Relaxed point defects in LaPd5 (P6/mmm)

Each is one defect in a periodic cell, named by the atoms that it adds and removes. Nearby atoms may have rearranged, and its site needn't be the most stable one. Unless it was free, the lattice is the bulk crystal's, which may come from another functional.

One Pd vacancy (La8Pd39), relaxed in PBEsol:
47
Lattice="-2.6523 4.5939 -8.8338 2.6523 -4.5939 -8.8338 -5.3046 -9.1878 0" pbc="T T T"
Pd -3.992 -6.884 -15.53
Pd -1.323 -2.302 -15.451
Pd -2.666 -7.664 -13.251
Pd -5.31 -6.128 -13.295
La -2.651 -4.593 -13.256
Pd -2.65 -1.53 -13.251
La -0.001 0 -13.251
Pd 0.018 -3.052 -13.229
Pd -3.989 -6.899 -11.053
Pd -5.317 -4.599 -11.053
Pd -2.655 0.005 -11.05
Pd -1.327 2.296 -11.05
Pd -3.962 -11.475 -10.959
Pd -2.653 -9.203 -10.972
Pd -1.325 -6.902 -11.046
Pd 0.011 -4.596 -11.036
Pd -3.987 -2.29 -11.046
Pd -1.323 -2.287 -11.036
La -2.652 -13.672 -8.834
La -0.109 -9.251 -8.834
La -5.209 -9.243 -8.834
Pd -2.664 -7.596 -8.834
Pd 0.028 -6.153 -8.834
Pd -5.33 -6.14 -8.834
La -2.652 -4.594 -8.834
Pd -5.258 -3.103 -8.834
Pd -0.051 -3.092 -8.834
Pd -2.662 -1.493 -8.834
Pd -2.655 1.53 -8.834
Pd -3.962 -11.475 -6.709
Pd -2.653 -9.203 -6.696
Pd -3.989 -6.899 -6.614
Pd -1.325 -6.902 -6.622
Pd -5.317 -4.599 -6.614
Pd 0.011 -4.596 -6.632
Pd -3.987 -2.29 -6.622
Pd -1.323 -2.287 -6.632
Pd -2.655 0.005 -6.617
Pd -1.327 2.296 -6.617
Pd -2.666 -7.664 -4.417
Pd -5.31 -6.128 -4.372
La -2.651 -4.593 -4.412
Pd 0.018 -3.052 -4.439
Pd -2.65 -1.53 -4.417
La -0.001 0 -4.417
Pd -1.323 -2.302 -2.217
Pd -3.992 -6.884 -2.138
